Relaxed surfaces of ScN2Hf2C (P4/nmm)

Miller indices refer to the conventional cell with roughly a = 3.2 Å, c = 13.6 Å. A slab's termination, or an adsorbate's site, needn't be the most stable one. Unless it was free, the lattice is the bulk crystal's, which may come from another functional.

A (001) slab (2 C, 4 Hf, 4 N and 2 Sc atoms), relaxed in r2SCAN with the first 4 atoms held:
12
Lattice="3.2236 0 0 0 3.2236 0 0 0 26.4375" pbc="T T F"
Hf 0.806 0.806 12.011
N 2.418 2.418 11.975
C 0.806 0.806 14.27
Hf 2.418 2.418 14.321
Sc 0.806 0.806 7.582
N 2.418 2.418 7.569
Sc 2.418 2.418 9.724
N 0.806 0.806 9.753
Hf 0.806 0.806 16.555
C 2.418 2.418 16.678
Hf 2.418 2.418 18.8
N 0.806 0.806 18.943

A (001) slab with H added as an adsorbate (8 C, 1 H, 16 Hf, 16 N and 8 Sc atoms), relaxed in r2SCAN with the first 32 atoms held:
49
Lattice="6.4471 0 0 0 6.4471 0 0 0 26.4375" pbc="T T F"
Sc 0.806 0.806 6.332
Sc 4.029 0.806 6.332
N 2.418 2.418 6.319
N 5.641 2.418 6.319
Sc 0.806 4.029 6.332
Sc 4.029 4.029 6.332
N 2.418 5.641 6.319
N 5.641 5.641 6.319
N 0.806 0.806 8.503
N 4.029 0.806 8.503
Sc 2.418 2.418 8.474
Sc 5.641 2.418 8.474
N 0.806 4.029 8.503
N 4.029 4.029 8.503
Sc 2.418 5.641 8.474
Sc 5.641 5.641 8.474
N 2.418 2.418 10.725
N 5.641 2.418 10.725
N 2.418 5.641 10.725
N 5.641 5.641 10.725
Hf 0.806 0.806 10.761
Hf 4.029 0.806 10.761
Hf 0.806 4.029 10.761
Hf 4.029 4.029 10.761
C 0.806 0.806 13.02
C 4.029 0.806 13.02
C 0.806 4.029 13.02
C 4.029 4.029 13.02
Hf 2.418 2.418 13.071
Hf 5.641 2.418 13.071
Hf 2.418 5.641 13.071
Hf 5.641 5.641 13.071
Hf 0.82 0.82 15.323
Hf 4.015 0.82 15.323
Hf 0.82 4.015 15.323
Hf 4.015 4.015 15.323
C 2.418 2.418 15.41
C 5.641 2.418 15.44
C 2.418 5.641 15.44
C 5.641 5.641 15.416
Hf 5.641 5.641 17.537
Hf 5.641 2.418 17.572
Hf 2.418 5.641 17.572
N 0.791 0.791 17.661
N 4.045 0.791 17.661
Hf 2.418 2.418 17.746
N 0.791 4.045 17.661
N 4.045 4.045 17.661
H 2.418 2.418 19.657

A (001) slab with H added as an adsorbate (8 C, 1 H, 16 Hf, 16 N and 8 Sc atoms), relaxed in r2SCAN with the first 32 atoms held:
49
Lattice="6.4471 0 0 0 6.4471 0 0 0 26.4375" pbc="T T F"
N 0.806 0.806 6.245
N 4.029 0.806 6.245
N 0.806 4.029 6.245
N 4.029 4.029 6.245
Hf 2.418 2.418 6.387
Hf 5.641 2.418 6.387
Hf 2.418 5.641 6.387
Hf 5.641 5.641 6.387
C 2.418 2.418 8.51
C 5.641 2.418 8.51
C 2.418 5.641 8.51
C 5.641 5.641 8.51
Hf 0.806 0.806 8.632
Hf 4.029 0.806 8.632
Hf 0.806 4.029 8.632
Hf 4.029 4.029 8.632
C 0.806 0.806 10.917
C 4.029 0.806 10.917
Hf 2.418 2.418 10.866
Hf 5.641 2.418 10.866
C 0.806 4.029 10.917
C 4.029 4.029 10.917
Hf 2.418 5.641 10.866
Hf 5.641 5.641 10.866
Hf 0.806 0.806 13.176
Hf 4.029 0.806 13.176
N 2.418 2.418 13.212
N 5.641 2.418 13.212
Hf 0.806 4.029 13.176
Hf 4.029 4.029 13.176
N 2.418 5.641 13.212
N 5.641 5.641 13.212
N 0.812 0.812 15.45
N 4.023 0.812 15.45
Sc 2.418 2.418 15.434
N 0.812 4.023 15.45
N 4.023 4.023 15.45
Sc 5.641 5.641 15.418
Sc 5.641 2.418 15.456
Sc 2.418 5.641 15.456
Sc 0.759 0.759 17.576
Sc 4.076 0.759 17.576
N 5.641 2.418 17.641
Sc 0.759 4.076 17.576
Sc 4.076 4.076 17.576
N 2.418 5.641 17.641
N 5.641 5.641 17.631
N 2.418 2.418 17.749
H 2.418 2.418 18.78
